Relaxed crystal structures

Pr3SbTe2 (Immm), relaxed in r2SCAN+rVV10:
{"group": "Immm", "cell": {"a": 4.524, "b": 6.39, "c": 13.593}, "sites": [["Pr", "2a", 0, 0, 0], ["Pr", "4i", 0, 0, 0.3397], ["Sb", "2d", 0.5, 0, 0.5], ["Te", "4j", 0.5, 0, 0.1684]]}

Pr3SbTe2 (C2/m), relaxed in r2SCAN+rVV10:
{"group": "C2/m", "cell": {"a": 7.824, "b": 13.573, "c": 7.852, "beta": 109.37}, "sites": [["Sb", "4g", 0, 0.1669, 0], ["Te", "2b", 0, 0.5, 0], ["Te", "2c", 0, 0, 0.5], ["Te", "4h", 0, 0.6649, 0.5], ["Pr", "4i", 0.2404, 0, 0.2415], ["Pr", "8j", 0.2505, 0.33, 0.2422]]}

Bi4Sb3Te (P-3m1), relaxed in r2SCAN+rVV10:
{"group": "P-3m1", "cell": {"a": 4.431, "c": 94.827}, "sites": [["Bi", "2d", "1/3", "2/3", 0.0087], ["Te", "2c", 0, 0, 0.0361], ["Bi", "2d", "2/3", "1/3", 0.054], ["Te", "2d", "1/3", "2/3", 0.0754], ["Bi", "2c", 0, 0, 0.0962], ["Te", "2d", "2/3", "1/3", 0.1144], ["Bi", "2d", "1/3", "2/3", 0.1413], ["Sb", "2c", 0, 0, 0.1578], ["Bi", "2d", "2/3", "1/3", 0.1829], ["Sb", "2d", "1/3", "2/3", 0.1994], ["Bi", "2c", 0, 0, 0.2242], ["Sb", "2d", "2/3", "1/3", 0.2407], ["Bi", "2d", "1/3", "2/3", 0.2655], ["Sb", "2c", 0, 0, 0.282], ["Bi", "2d", "2/3", "1/3", 0.3068], ["Sb", "2d", "1/3", "2/3", 0.3232], ["Bi", "2c", 0, 0, 0.348], ["Sb", "2d", "2/3", "1/3", 0.3645], ["Bi", "2d", "1/3", "2/3", 0.3893], ["Sb", "2c", 0, 0, 0.4057], ["Bi", "2d", "2/3", "1/3", 0.4306], ["Sb", "2d", "1/3", "2/3", 0.4471], ["Bi", "2c", 0, 0, 0.4719], ["Sb", "2d", "2/3", "1/3", 0.4884]]}

Sb3Te2 (P-3m1), relaxed in r2SCAN+rVV10:
{"group": "P-3m1", "cell": {"a": 4.308, "c": 59.777}, "sites": [["Sb", "2d", "1/3", "2/3", 0.0128], ["Te", "2c", 0, 0, 0.056], ["Sb", "2d", "2/3", "1/3", 0.0842], ["Te", "2d", "1/3", "2/3", 0.117], ["Sb", "2c", 0, 0, 0.1498], ["Te", "2d", "2/3", "1/3", 0.1781], ["Sb", "2d", "1/3", "2/3", 0.2213], ["Sb", "2c", 0, 0, 0.2468], ["Te", "2d", "2/3", "1/3", 0.29], ["Sb", "2d", "1/3", "2/3", 0.3182], ["Te", "2c", 0, 0, 0.351], ["Sb", "2d", "2/3", "1/3", 0.3838], ["Te", "2d", "1/3", "2/3", 0.4121], ["Sb", "2c", 0, 0, 0.455], ["Sb", "2d", "2/3", "1/3", 0.4804]]}

Pr3SbTe2 (Immm), relaxed in PBEsol:
{"group": "Immm", "cell": {"a": 4.47, "b": 6.325, "c": 13.468}, "sites": [["Pr", "2a", 0, 0, 0], ["Pr", "4i", 0, 0, 0.3385], ["Sb", "2d", 0.5, 0, 0.5], ["Te", "4j", 0.5, 0, 0.168]]}
